Relaxed structures: Cmmm Nb5B6(010) on F-43m AlAs(110)

9 cells of Nb5B6(010) on 4 of AlAs(110), with [301] along [1-1-1]; the film is strained by −0.8% and −2.1% in the plane and +0.8% along its normal. The learned potential PET-MAD placed the film on the substrate, for up to three pairs of terminations. DFT then relaxed up to 6 Å on each side of the interface, with the rest of the substrate held and the rest of the film rigid, and the same atoms of each slab alone.

The interface (36 Al, 36 As, 108 B and 90 Nb atoms), relaxed in r2SCAN+rVV10:
270
Lattice="8.0146 5.6672 0 -8.0146 5.6672 0 0 0 53.76" pbc="T T F"
As -2.008 4.08 7.231
As 2 4.08 7.231
As -2.008 9.747 7.231
As 2 9.747 7.231
Al -4.011 5.238 7.91
Al -0.003 5.238 7.91
Al 4.004 5.238 7.91
Al -0.003 10.905 7.91
Al -2.003 2.849 9.353
Al 2.004 2.849 9.353
Al -2.003 8.516 9.353
Al 2.004 8.516 9.353
As -0.001 1.425 9.466
As -4.008 7.093 9.466
As -0.001 7.093 9.466
As 4.007 7.093 9.466
As -2.003 4.222 11.429
As 2.005 4.222 11.429
As -2.003 9.889 11.429
As 2.004 9.889 11.429
Al -4.006 5.653 11.469
Al 0.002 5.652 11.469
Al 4.009 5.652 11.469
Al 0.001 11.32 11.469
As 0 1.417 13.452
Al -2.004 2.834 13.452
Al 2.004 2.834 13.452
As -4.007 7.084 13.452
As 0 7.084 13.452
As 4.007 7.084 13.452
Al -2.004 8.501 13.452
Al 2.004 8.501 13.452
Al 0 0 15.456
As -6.011 4.25 15.456
As -2.004 4.25 15.456
As 2.004 4.25 15.456
As 6.011 4.25 15.456
Al -4.007 5.667 15.456
Al 0 5.667 15.456
Al 4.007 5.667 15.456
As 0 1.417 17.459
Al -2.004 2.834 17.459
Al 2.004 2.834 17.459
As -4.007 7.084 17.459
As 0 7.084 17.459
As 4.007 7.084 17.459
Al -2.004 8.501 17.459
Al 2.004 8.501 17.459
As 1.989 4.335 19.385
Al 4.054 5.607 19.397
Al -0.066 5.665 19.439
As -2.055 4.258 19.459
Al -7.973 5.677 19.483
Al -4.027 5.704 19.479
As -1.943 9.911 19.481
As 2.005 9.897 19.48
As 0.058 1.562 21.417
Al -2.062 2.795 21.413
Al 2.06 2.988 21.38
As 4.009 6.968 21.383
As -3.964 7.23 21.402
Al 1.945 8.306 21.37
As -0.083 6.924 21.516
Al -1.898 8.613 21.574
As 2.149 9.614 23.343
Al -4.529 5.927 23.405
Al 0.55 1.275 23.788
As -2.213 3.491 23.812
As 2.192 3.842 23.771
Al -0.52 5.993 23.81
Al 3.825 6.484 23.773
As -1.53 9.95 23.773
Nb 3.497 8.641 25.447
Nb -0.05 3.59 25.511
Nb 4.379 4.197 25.51
Nb -2.723 5.5 25.525
Nb 1.707 6.068 25.516
Nb 6.174 6.721 25.464
Nb -1.001 8.01 25.541
Nb 0.778 10.46 25.452
Nb -5.391 7.428 25.551
B 0.382 1.372 26.341
B -4.975 5.176 26.346
B 3.947 6.416 26.336
B 1.255 8.287 26.342
B -2.288 3.267 26.422
B -0.512 5.777 26.374
B -3.185 7.692 26.383
B -1.415 10.216 26.447
B 2.149 3.916 26.458
B 1.26 2.642 27.317
B -1.405 4.528 27.311
B 3.05 5.172 27.309
B 7.503 5.797 27.305
B -4.076 6.421 27.317
B 0.373 7.047 27.296
B 4.832 7.678 27.282
B -2.296 8.948 27.335
B 2.152 9.569 27.257
Nb -0.958 2.32 28.103
Nb 3.493 2.963 28.132
Nb -3.639 4.218 28.099
Nb 0.814 4.856 28.125
Nb 5.267 5.49 28.105
Nb -6.308 6.101 28.089
Nb -1.845 6.732 28.117
Nb 2.608 7.372 28.082
Nb -0.063 9.258 28.109
Nb 1.263 2.64 29.963
Nb -1.411 4.528 29.963
Nb 3.045 5.166 29.963
Nb 7.5 5.792 29.965
Nb -4.081 6.42 29.96
Nb 0.373 7.052 29.963
Nb 4.828 7.682 29.961
Nb -2.294 8.942 29.964
Nb 2.155 9.569 29.958
B -0.963 2.329 30.704
B 3.49 2.958 30.704
B -3.634 4.218 30.704
B 0.819 4.847 30.704
B 5.271 5.477 30.704
B -6.306 6.107 30.704
B -1.853 6.736 30.704
B 2.6 7.366 30.704
B -0.072 9.255 30.704
B -0.071 3.588 31.664
B 4.382 4.218 31.664
B -2.742 5.477 31.664
B 1.711 6.107 31.664
B 6.163 6.737 31.664
B -5.414 7.366 31.664
B -0.961 7.996 31.664
B 3.491 8.626 31.664
B 0.82 10.515 31.664
Nb 0.375 1.384 32.575
Nb -2.296 3.273 32.575
Nb 2.156 3.903 32.575
Nb -4.968 5.162 32.575
Nb -0.515 5.792 32.575
Nb 3.938 6.422 32.575
Nb -3.187 7.681 32.575
Nb 1.266 8.311 32.575
Nb -1.406 10.2 32.575
B -0.07 3.588 33.485
B 4.382 4.218 33.485
B -2.742 5.477 33.485
B 1.711 6.107 33.485
B 6.163 6.736 33.485
B -5.413 7.366 33.485
B -0.961 7.996 33.485
B 3.492 8.625 33.485
B 0.82 10.514 33.485
B -0.961 2.33 34.446
B 3.491 2.959 34.446
B -3.633 4.219 34.446
B 0.82 4.848 34.446
B 5.272 5.478 34.446
B -6.304 6.108 34.446
B -1.852 6.737 34.446
B 2.601 7.367 34.446
B -0.071 9.256 34.446
Nb 1.265 2.645 35.195
Nb -1.406 4.534 35.195
Nb 3.046 5.163 35.195
Nb 7.499 5.793 35.195
Nb -4.078 6.423 35.195
Nb 0.375 7.053 35.195
Nb 4.827 7.682 35.195
Nb -2.297 8.941 35.195
Nb 2.156 9.571 35.195
Nb -0.962 2.33 37.028
Nb 3.491 2.959 37.028
Nb -3.633 4.219 37.028
Nb 0.819 4.849 37.028
Nb 5.272 5.478 37.028
Nb -6.305 6.108 37.028
Nb -1.852 6.738 37.028
Nb 2.6 7.367 37.028
Nb -0.071 9.256 37.028
B 1.265 2.644 37.796
B -1.407 4.533 37.796
B 3.046 5.163 37.796
B 7.498 5.792 37.796
B -4.078 6.422 37.796
B 0.374 7.052 37.796
B 4.827 7.681 37.796
B -2.297 8.941 37.796
B 2.155 9.57 37.796
B 0.374 1.386 38.821
B -2.297 3.275 38.821
B 2.155 3.904 38.821
B -4.969 5.164 38.821
B -0.516 5.793 38.821
B 3.936 6.423 38.821
B -3.188 7.683 38.821
B 1.265 8.312 38.821
B -1.407 10.201 38.821
Nb -0.071 3.589 39.59
Nb 4.382 4.218 39.59
Nb -2.742 5.478 39.59
Nb 1.71 6.107 39.59
Nb 6.163 6.737 39.59
Nb -5.414 7.367 39.59
Nb -0.961 7.997 39.59
Nb 3.491 8.626 39.59
Nb 0.82 10.515 39.59
Nb 0.374 1.385 41.423
Nb -2.298 3.274 41.423
Nb 2.155 3.904 41.423
Nb -4.97 5.163 41.423
Nb -0.517 5.793 41.423
Nb 3.935 6.422 41.423
Nb -3.189 7.682 41.423
Nb 1.264 8.311 41.423
Nb -1.408 10.2 41.423
B -0.073 3.588 42.164
B 4.38 4.218 42.164
B -2.745 5.477 42.164
B 1.708 6.107 42.164
B 6.16 6.736 42.164
B -5.416 7.366 42.164
B -0.964 7.996 42.164
B 3.489 8.626 42.164
B 0.817 10.514 42.164
B -0.963 2.328 43.117
B 3.489 2.958 43.117
B -3.635 4.217 43.117
B 0.818 4.847 43.117
B 5.27 5.477 43.117
B -6.306 6.106 43.117
B -1.854 6.736 43.117
B 2.599 7.366 43.117
B -0.073 9.255 43.117
Nb 1.264 2.643 44.024
Nb -1.407 4.532 44.024
Nb 3.045 5.162 44.024
Nb 7.498 5.791 44.024
Nb -4.079 6.421 44.024
Nb 0.373 7.051 44.024
Nb 4.826 7.68 44.024
Nb -2.298 8.94 44.024
Nb 2.155 9.569 44.024
B -0.962 2.327 44.935
B 3.49 2.957 44.935
B -3.634 4.216 44.935
B 0.819 4.846 44.935
B 5.271 5.476 44.935
B -6.305 6.105 44.935
B -1.853 6.735 44.935
B 2.6 7.365 44.935
B -0.072 9.254 44.935
B -0.072 3.586 45.873
B 4.38 4.216 45.873
B -2.744 5.475 45.873
B 1.709 6.105 45.873
B 6.161 6.735 45.873
B -5.415 7.364 45.873
B -0.963 7.994 45.873
B 3.49 8.624 45.873
B 0.818 10.513 45.873
Nb 0.372 1.383 46.593
Nb -2.299 3.273 46.593
Nb 2.153 3.902 46.593
Nb -4.971 5.162 46.593
Nb -0.518 5.791 46.593
Nb 3.934 6.421 46.593
Nb -3.19 7.68 46.593
Nb 1.263 8.31 46.593
Nb -1.409 10.199 46.593

The strained slab of Cmmm Nb5B6(010) alone (108 B and 90 Nb atoms), relaxed in r2SCAN+rVV10:
198
Lattice="8.0146 5.6672 0 -8.0146 5.6672 0 0 0 34.56" pbc="T T F"
Nb -0.068 3.611 6.736
Nb 4.385 4.241 6.736
Nb -2.739 5.5 6.736
Nb 1.713 6.13 6.736
Nb 6.166 6.759 6.736
Nb -5.411 7.389 6.736
Nb -0.958 8.019 6.736
Nb 3.494 8.649 6.736
Nb 0.823 10.538 6.736
B 0.378 1.407 7.532
B -2.294 3.296 7.532
B 2.159 3.926 7.532
B -4.965 5.185 7.532
B -0.513 5.815 7.532
B 3.94 6.444 7.532
B -3.184 7.704 7.532
B 1.268 8.334 7.532
B -1.403 10.223 7.532
B 1.268 2.666 8.453
B -1.403 4.555 8.453
B 3.049 5.185 8.453
B 7.502 5.815 8.453
B -4.075 6.445 8.453
B 0.378 7.074 8.453
B 4.83 7.704 8.453
B -2.294 8.963 8.453
B 2.159 9.593 8.453
Nb -0.958 2.352 9.275
Nb 3.494 2.981 9.275
Nb -3.63 4.241 9.275
Nb 0.823 4.87 9.275
Nb 5.276 5.5 9.275
Nb -6.301 6.13 9.275
Nb -1.849 6.759 9.275
Nb 2.604 7.389 9.275
Nb -0.067 9.278 9.275
Nb 1.268 2.667 11.15
Nb -1.403 4.556 11.15
Nb 3.049 5.185 11.15
Nb 7.502 5.815 11.15
Nb -4.075 6.445 11.15
Nb 0.378 7.074 11.15
Nb 4.83 7.704 11.15
Nb -2.294 8.963 11.15
Nb 2.159 9.593 11.15
B -0.959 2.352 11.882
B 3.494 2.981 11.882
B -3.63 4.241 11.882
B 0.822 4.87 11.882
B 5.275 5.5 11.882
B -6.302 6.13 11.882
B -1.849 6.759 11.882
B 2.604 7.389 11.882
B -0.068 9.278 11.882
B -0.067 3.611 12.843
B 4.386 4.241 12.843
B -2.738 5.5 12.843
B 1.715 6.13 12.843
B 6.167 6.76 12.843
B -5.41 7.389 12.843
B -0.957 8.019 12.843
B 3.495 8.649 12.843
B 0.824 10.538 12.843
Nb 0.379 1.407 13.753
Nb -2.292 3.296 13.753
Nb 2.16 3.926 13.753
Nb -4.964 5.185 13.753
Nb -0.511 5.815 13.753
Nb 3.941 6.445 13.753
Nb -3.183 7.704 13.753
Nb 1.27 8.334 13.753
Nb -1.402 10.223 13.753
B -0.066 3.611 14.663
B 4.386 4.241 14.663
B -2.738 5.5 14.663
B 1.715 6.13 14.663
B 6.167 6.759 14.663
B -5.409 7.389 14.663
B -0.957 8.019 14.663
B 3.496 8.648 14.663
B 0.824 10.537 14.663
B -0.957 2.353 15.624
B 3.495 2.982 15.624
B -3.629 4.242 15.624
B 0.824 4.872 15.624
B 5.276 5.501 15.624
B -6.301 6.131 15.624
B -1.848 6.761 15.624
B 2.605 7.39 15.624
B -0.067 9.279 15.624
Nb 1.269 2.668 16.373
Nb -1.402 4.557 16.373
Nb 3.05 5.187 16.373
Nb 7.503 5.816 16.373
Nb -4.074 6.446 16.373
Nb 0.379 7.076 16.373
Nb 4.831 7.705 16.373
Nb -2.293 8.965 16.373
Nb 2.16 9.594 16.373
Nb -0.958 2.353 18.206
Nb 3.495 2.983 18.206
Nb -3.629 4.242 18.206
Nb 0.823 4.872 18.206
Nb 5.276 5.501 18.206
Nb -6.301 6.131 18.206
Nb -1.848 6.761 18.206
Nb 2.604 7.39 18.206
Nb -0.067 9.28 18.206
B 1.269 2.667 18.974
B -1.403 4.556 18.974
B 3.05 5.186 18.974
B 7.502 5.816 18.974
B -4.074 6.445 18.974
B 0.378 7.075 18.974
B 4.831 7.705 18.974
B -2.293 8.964 18.974
B 2.159 9.594 18.974
B 0.378 1.409 19.999
B -2.293 3.298 19.999
B 2.159 3.928 19.999
B -4.965 5.187 19.999
B -0.512 5.816 19.999
B 3.94 6.446 19.999
B -3.184 7.706 19.999
B 1.269 8.335 19.999
B -1.403 10.224 19.999
Nb -0.067 3.612 20.768
Nb 4.386 4.242 20.768
Nb -2.738 5.501 20.768
Nb 1.714 6.13 20.768
Nb 6.167 6.76 20.768
Nb -5.41 7.39 20.768
Nb -0.957 8.02 20.768
Nb 3.495 8.649 20.768
Nb 0.824 10.538 20.768
Nb 0.377 1.408 22.601
Nb -2.294 3.297 22.601
Nb 2.159 3.927 22.601
Nb -4.966 5.186 22.601
Nb -0.513 5.816 22.601
Nb 3.939 6.446 22.601
Nb -3.185 7.705 22.601
Nb 1.268 8.335 22.601
Nb -1.404 10.224 22.601
B -0.069 3.611 23.342
B 4.383 4.241 23.342
B -2.741 5.5 23.342
B 1.712 6.13 23.342
B 6.165 6.76 23.342
B -5.412 7.389 23.342
B -0.96 8.019 23.342
B 3.493 8.649 23.342
B 0.821 10.538 23.342
B -0.959 2.351 24.295
B 3.493 2.981 24.295
B -3.631 4.241 24.295
B 0.822 4.87 24.295
B 5.274 5.5 24.295
B -6.303 6.13 24.295
B -1.85 6.759 24.295
B 2.603 7.389 24.295
B -0.069 9.278 24.295
Nb 1.268 2.666 25.202
Nb -1.403 4.555 25.202
Nb 3.049 5.185 25.202
Nb 7.502 5.814 25.202
Nb -4.075 6.444 25.202
Nb 0.377 7.074 25.202
Nb 4.83 7.703 25.202
Nb -2.294 8.963 25.202
Nb 2.159 9.592 25.202
B -0.958 2.35 26.113
B 3.494 2.98 26.113
B -3.63 4.239 26.113
B 0.823 4.869 26.113
B 5.276 5.499 26.113
B -6.301 6.129 26.113
B -1.849 6.758 26.113
B 2.604 7.388 26.113
B -0.068 9.277 26.113
B -0.068 3.61 27.051
B 4.384 4.239 27.051
B -2.74 5.498 27.051
B 1.713 6.128 27.051
B 6.165 6.758 27.051
B -5.411 7.388 27.051
B -0.959 8.017 27.051
B 3.494 8.647 27.051
B 0.822 10.536 27.051
Nb 0.376 1.407 27.771
Nb -2.295 3.296 27.771
Nb 2.157 3.925 27.771
Nb -4.967 5.185 27.771
Nb -0.514 5.814 27.771
Nb 3.938 6.444 27.771
Nb -3.186 7.704 27.771
Nb 1.267 8.333 27.771
Nb -1.405 10.222 27.771

The interface (36 Al, 36 As, 108 B and 90 Nb atoms), relaxed in r2SCAN+rVV10:
270
Lattice="8.0146 5.6672 0 -8.0146 5.6672 0 0 0 53.76" pbc="T T F"
As -2.008 4.08 7.228
As 2 4.08 7.228
As -2.008 9.747 7.228
As 2 9.747 7.228
Al -4.011 5.238 7.908
Al -0.003 5.238 7.908
Al 4.004 5.238 7.908
Al -0.003 10.905 7.908
Al -2.003 2.849 9.351
Al 2.004 2.849 9.351
Al -2.003 8.516 9.351
Al 2.004 8.516 9.351
As -0.001 1.425 9.464
As -4.008 7.093 9.464
As -0.001 7.093 9.464
As 4.007 7.093 9.464
As -2.003 4.222 11.427
As 2.005 4.222 11.427
As -2.003 9.889 11.427
As 2.004 9.889 11.427
Al -4.006 5.653 11.467
Al 0.002 5.652 11.467
Al 4.009 5.652 11.467
Al 0.001 11.32 11.467
As 0 1.417 13.449
Al -2.004 2.834 13.449
Al 2.004 2.834 13.449
As -4.007 7.084 13.449
As 0 7.084 13.449
As 4.007 7.084 13.449
Al -2.004 8.501 13.449
Al 2.004 8.501 13.449
Al 0 0 15.453
As -6.011 4.25 15.453
As -2.004 4.25 15.453
As 2.004 4.25 15.453
As 6.011 4.25 15.453
Al -4.007 5.667 15.453
Al 0 5.667 15.453
Al 4.007 5.667 15.453
As 0 1.417 17.457
Al -2.004 2.834 17.457
Al 2.004 2.834 17.457
As -4.007 7.084 17.457
As 0 7.084 17.457
As 4.007 7.084 17.457
Al -2.004 8.501 17.457
Al 2.004 8.501 17.457
As -2.013 4.333 19.383
Al 0.047 5.614 19.399
Al -4.064 5.661 19.432
As 1.957 9.93 19.445
Al -0.018 0.033 19.47
As 2.062 4.246 19.473
Al 4.048 5.672 19.474
As -2 9.895 19.479
As 0.05 1.562 21.386
Al -1.947 2.977 21.372
As 0.008 6.974 21.389
As 4.063 7.223 21.404
Al -2.054 8.313 21.375
Al 1.953 8.469 21.393
As -4.081 6.931 21.5
Al 2.113 2.941 21.558
As -1.846 9.633 23.348
Al 7.516 5.952 23.396
As 2.475 4.255 23.742
As 1.817 9.288 23.737
As -1.814 3.841 23.756
Al -4.57 6.002 23.775
Al -0.188 6.456 23.778
Al 4.547 6.954 23.776
Nb -0.507 8.643 25.446
Nb -1.402 1.758 25.548
Nb -4.07 3.589 25.51
Nb 0.362 4.209 25.526
Nb 4.777 4.796 25.458
Nb -6.747 5.49 25.537
Nb -2.324 6.062 25.531
Nb 2.154 6.723 25.465
Nb 3.004 2.354 25.552
B 7.037 5.178 26.341
B -0.071 6.418 26.329
B 4.381 7.041 26.336
B -2.759 8.288 26.34
B 0.811 2.022 26.369
B -1.874 3.921 26.433
B 2.577 4.561 26.424
B -4.532 5.784 26.358
B 1.711 8.926 26.41
B -5.42 4.529 27.246
B -0.971 5.179 27.245
B 3.474 5.811 27.242
B -3.646 7.045 27.242
B 0.819 7.67 27.229
B -1.863 9.569 27.206
B -0.084 0.758 27.251
B -2.761 2.639 27.251
B 1.697 3.282 27.263
Nb -0.522 2.964 28.196
Nb 3.931 3.59 28.177
Nb -3.206 4.856 28.195
Nb 1.247 5.49 28.186
Nb 5.701 6.11 28.165
Nb -5.869 6.738 28.189
Nb -1.412 7.373 28.16
Nb 3.04 7.989 28.184
Nb 0.357 9.879 28.17
B -0.084 0.756 29.095
B -2.756 2.642 29.095
B 1.697 3.277 29.098
B -5.423 4.533 29.095
B -0.973 5.171 29.092
B 3.48 5.797 29.093
B -3.642 7.053 29.09
B 0.807 7.682 29.089
B -1.862 9.573 29.082
B -1.862 3.906 30.048
B 2.59 4.538 30.045
B 7.037 5.163 30.038
B -0.086 6.428 30.047
B 4.372 7.053 30.047
B -2.75 8.313 30.037
B 1.698 8.941 30.039
B 0.811 2.015 30.053
B -4.537 5.794 30.052
Nb -1.418 1.701 30.806
Nb 3.034 2.331 30.806
Nb -4.09 3.59 30.806
Nb 0.363 4.22 30.806
Nb 4.815 4.85 30.806
Nb -6.761 5.479 30.806
Nb -2.309 6.109 30.806
Nb 2.144 6.739 30.806
Nb -0.528 8.628 30.806
Nb 0.807 2.016 32.639
Nb -1.864 3.905 32.639
Nb 2.588 4.535 32.639
Nb 7.041 5.165 32.639
Nb -4.536 5.794 32.639
Nb -0.083 6.424 32.639
Nb 4.369 7.054 32.639
Nb -2.755 8.313 32.639
Nb 1.697 8.943 32.639
B -1.419 1.701 33.407
B 3.034 2.33 33.407
B -4.09 3.59 33.407
B 0.362 4.219 33.407
B 4.815 4.849 33.407
B -6.762 5.479 33.407
B -2.309 6.108 33.407
B 2.143 6.738 33.407
B -0.528 8.627 33.407
B -0.528 2.961 34.432
B 3.924 3.591 34.432
B -3.2 4.85 34.432
B 1.253 5.48 34.432
B 5.705 6.109 34.432
B -5.871 6.739 34.432
B -1.419 7.369 34.432
B 3.034 7.998 34.432
B 0.362 9.888 34.432
Nb -0.083 0.756 35.201
Nb -2.755 2.645 35.201
Nb 1.698 3.275 35.201
Nb -5.426 4.534 35.201
Nb -0.974 5.164 35.201
Nb 3.479 5.794 35.201
Nb -3.645 7.053 35.201
Nb 0.808 7.683 35.201
Nb -1.864 9.572 35.201
Nb -0.529 2.96 37.033
Nb 3.923 3.59 37.033
Nb -3.201 4.849 37.033
Nb 1.252 5.479 37.033
Nb 5.704 6.109 37.033
Nb -5.872 6.738 37.033
Nb -1.42 7.368 37.033
Nb 3.033 7.998 37.033
Nb 0.361 9.887 37.033
B -0.084 0.755 37.783
B -2.756 2.645 37.783
B 1.697 3.274 37.783
B -5.427 4.534 37.783
B -0.975 5.163 37.783
B 3.478 5.793 37.783
B -3.646 7.052 37.783
B 0.806 7.682 37.783
B -1.865 9.571 37.783
B 0.808 2.015 38.743
B -1.864 3.904 38.743
B 2.589 4.534 38.743
B 7.041 5.163 38.743
B -4.535 5.793 38.743
B -0.083 6.423 38.743
B 4.37 7.053 38.743
B -2.754 8.312 38.743
B 1.698 8.942 38.743
Nb -1.418 1.7 39.654
Nb 3.035 2.33 39.654
Nb -4.089 3.589 39.654
Nb 0.363 4.219 39.654
Nb 4.816 4.848 39.654
Nb -6.761 5.478 39.654
Nb -2.308 6.108 39.654
Nb 2.144 6.738 39.654
Nb -0.527 8.627 39.654
B 0.808 2.015 40.563
B -1.864 3.904 40.563
B 2.589 4.534 40.563
B 7.042 5.163 40.563
B -4.535 5.793 40.563
B -0.082 6.423 40.563
B 4.37 7.052 40.563
B -2.754 8.312 40.563
B 1.699 8.941 40.563
B -0.083 0.757 41.524
B -2.755 2.646 41.524
B 1.698 3.275 41.524
B -5.426 4.535 41.524
B -0.974 5.164 41.524
B 3.479 5.794 41.524
B -3.645 7.053 41.524
B 0.807 7.683 41.524
B -1.864 9.572 41.524
Nb -0.528 2.962 42.266
Nb 3.925 3.591 42.266
Nb -3.199 4.851 42.266
Nb 1.253 5.48 42.266
Nb 5.706 6.11 42.266
Nb -5.871 6.74 42.266
Nb -1.418 7.369 42.266
Nb 3.034 7.999 42.266
Nb 0.363 9.888 42.266
Nb -0.081 0.755 44.101
Nb -2.752 2.644 44.101
Nb 1.7 3.273 44.101
Nb -5.424 4.533 44.101
Nb -0.972 5.162 44.101
Nb 3.481 5.792 44.101
Nb -3.643 7.051 44.101
Nb 0.81 7.681 44.101
Nb -1.862 9.57 44.101
B -0.527 2.958 44.879
B 3.926 3.588 44.879
B -3.198 4.847 44.879
B 1.254 5.477 44.879
B 5.707 6.107 44.879
B -5.87 6.737 44.879
B -1.417 7.366 44.879
B 3.035 7.996 44.879
B 0.364 9.885 44.879
B -1.417 1.698 45.843
B 3.035 2.328 45.843
B -4.089 3.587 45.843
B 0.364 4.217 45.843
B 4.816 4.846 45.843
B -6.76 5.476 45.843
B -2.308 6.106 45.843
B 2.145 6.735 45.843
B -0.527 8.624 45.843
Nb 0.807 2.013 46.617
Nb -1.865 3.903 46.617
Nb 2.588 4.532 46.617
Nb 7.04 5.162 46.617
Nb -4.536 5.792 46.617
Nb -0.084 6.421 46.617
Nb 4.369 7.051 46.617
Nb -2.755 8.31 46.617
Nb 1.697 8.94 46.617

The strained slab of Cmmm Nb5B6(010) alone (108 B and 90 Nb atoms), relaxed in r2SCAN+rVV10:
198
Lattice="8.0146 5.6672 0 -8.0146 5.6672 0 0 0 34.56" pbc="T T F"
Nb -1.412 1.721 6.736
Nb 3.041 2.351 6.736
Nb -4.083 3.61 6.736
Nb 0.369 4.239 6.736
Nb 4.822 4.869 6.736
Nb -6.755 5.499 6.736
Nb -2.302 6.128 6.736
Nb 2.15 6.758 6.736
Nb -0.521 8.647 6.736
B 0.815 2.036 7.485
B -1.857 3.925 7.485
B 2.596 4.554 7.485
B 7.048 5.184 7.485
B -4.528 5.814 7.485
B -0.076 6.443 7.485
B 4.377 7.073 7.485
B -2.747 8.332 7.485
B 1.705 8.962 7.485
B -0.076 0.776 8.378
B -2.747 2.665 8.378
B 1.705 3.295 8.378
B -5.419 4.554 8.378
B -0.966 5.184 8.378
B 3.486 5.814 8.378
B -3.638 7.073 8.378
B 0.815 7.703 8.378
B -1.857 9.592 8.378
Nb -0.521 2.98 9.332
Nb 3.931 3.61 9.332
Nb -3.193 4.869 9.332
Nb 1.26 5.499 9.332
Nb 5.713 6.128 9.332
Nb -5.864 6.758 9.332
Nb -1.412 7.388 9.332
Nb 3.041 8.018 9.332
Nb 0.369 9.907 9.332
B -0.076 0.776 10.243
B -2.747 2.665 10.243
B 1.705 3.295 10.243
B -5.419 4.554 10.243
B -0.966 5.184 10.243
B 3.486 5.814 10.243
B -3.638 7.073 10.243
B 0.815 7.703 10.243
B -1.857 9.592 10.243
B 0.815 2.035 11.189
B -1.857 3.925 11.189
B 2.596 4.554 11.189
B 7.048 5.184 11.189
B -4.528 5.814 11.189
B -0.076 6.443 11.189
B 4.377 7.073 11.189
B -2.747 8.332 11.189
B 1.705 8.962 11.189
Nb -1.412 1.721 11.96
Nb 3.041 2.35 11.96
Nb -4.083 3.61 11.96
Nb 0.369 4.24 11.96
Nb 4.822 4.869 11.96
Nb -6.755 5.499 11.96
Nb -2.302 6.128 11.96
Nb 2.15 6.758 11.96
Nb -0.521 8.647 11.96
Nb 0.814 2.036 13.792
Nb -1.858 3.925 13.792
Nb 2.595 4.554 13.792
Nb 7.047 5.184 13.792
Nb -4.529 5.814 13.792
Nb -0.077 6.443 13.792
Nb 4.376 7.073 13.792
Nb -2.748 8.332 13.792
Nb 1.704 8.962 13.792
B -1.412 1.72 14.56
B 3.041 2.35 14.56
B -4.084 3.609 14.56
B 0.369 4.239 14.56
B 4.822 4.868 14.56
B -6.755 5.498 14.56
B -2.302 6.128 14.56
B 2.15 6.758 14.56
B -0.522 8.646 14.56
B -0.522 2.98 15.586
B 3.931 3.61 15.586
B -3.193 4.87 15.586
B 1.259 5.499 15.586
B 5.712 6.129 15.586
B -5.865 6.759 15.586
B -1.412 7.388 15.586
B 3.04 8.018 15.586
B 0.369 9.907 15.586
Nb -0.076 0.776 16.355
Nb -2.748 2.665 16.355
Nb 1.705 3.294 16.355
Nb -5.419 4.554 16.355
Nb -0.967 5.184 16.355
Nb 3.486 5.813 16.355
Nb -3.638 7.073 16.355
Nb 0.814 7.702 16.355
Nb -1.857 9.591 16.355
Nb -0.522 2.98 18.187
Nb 3.93 3.609 18.187
Nb -3.194 4.869 18.187
Nb 1.259 5.498 18.187
Nb 5.711 6.128 18.187
Nb -5.865 6.758 18.187
Nb -1.413 7.388 18.187
Nb 3.04 8.017 18.187
Nb 0.368 9.906 18.187
B -0.077 0.775 18.936
B -2.749 2.664 18.936
B 1.704 3.294 18.936
B -5.42 4.553 18.936
B -0.968 5.183 18.936
B 3.485 5.812 18.936
B -3.639 7.072 18.936
B 0.813 7.702 18.936
B -1.858 9.591 18.936
B 0.815 2.035 19.897
B -1.857 3.924 19.897
B 2.596 4.553 19.897
B 7.048 5.183 19.897
B -4.529 5.813 19.897
B -0.076 6.442 19.897
B 4.377 7.072 19.897
B -2.747 8.331 19.897
B 1.705 8.961 19.897
Nb -1.411 1.72 20.807
Nb 3.042 2.349 20.807
Nb -4.082 3.609 20.807
Nb 0.37 4.238 20.807
Nb 4.823 4.868 20.807
Nb -6.754 5.498 20.807
Nb -2.302 6.127 20.807
Nb 2.151 6.757 20.807
Nb -0.52 8.646 20.807
B 0.815 2.034 21.717
B -1.857 3.923 21.717
B 2.596 4.553 21.717
B 7.048 5.183 21.717
B -4.528 5.812 21.717
B -0.076 6.442 21.717
B 4.377 7.072 21.717
B -2.747 8.331 21.717
B 1.705 8.961 21.717
B -0.076 0.776 22.678
B -2.748 2.665 22.678
B 1.705 3.295 22.678
B -5.419 4.554 22.678
B -0.967 5.184 22.678
B 3.486 5.814 22.678
B -3.638 7.073 22.678
B 0.814 7.703 22.678
B -1.857 9.592 22.678
Nb -0.521 2.981 23.42
Nb 3.932 3.611 23.42
Nb -3.192 4.87 23.42
Nb 1.26 5.5 23.42
Nb 5.713 6.13 23.42
Nb -5.864 6.759 23.42
Nb -1.411 7.389 23.42
Nb 3.041 8.018 23.42
Nb 0.37 9.908 23.42
Nb -0.074 0.774 25.255
Nb -2.746 2.663 25.255
Nb 1.707 3.293 25.255
Nb -5.417 4.552 25.255
Nb -0.965 5.182 25.255
Nb 3.488 5.811 25.255
Nb -3.636 7.071 25.255
Nb 0.816 7.701 25.255
Nb -1.855 9.59 25.255
B -0.52 2.978 26.032
B 3.933 3.608 26.032
B -3.191 4.867 26.032
B 1.261 5.497 26.032
B 5.714 6.126 26.032
B -5.863 6.756 26.032
B -1.41 7.386 26.032
B 3.042 8.015 26.032
B 0.371 9.904 26.032
B -1.41 1.717 26.996
B 3.042 2.347 26.996
B -4.082 3.606 26.996
B 0.37 4.236 26.996
B 4.823 4.866 26.996
B -6.754 5.496 26.996
B -2.301 6.125 26.996
B 2.152 6.755 26.996
B -0.52 8.644 26.996
Nb 0.814 2.033 27.77
Nb -1.858 3.922 27.77
Nb 2.595 4.552 27.77
Nb 7.047 5.181 27.77
Nb -4.529 5.811 27.77
Nb -0.077 6.441 27.77
Nb 4.376 7.07 27.77
Nb -2.748 8.33 27.77
Nb 1.704 8.959 27.77
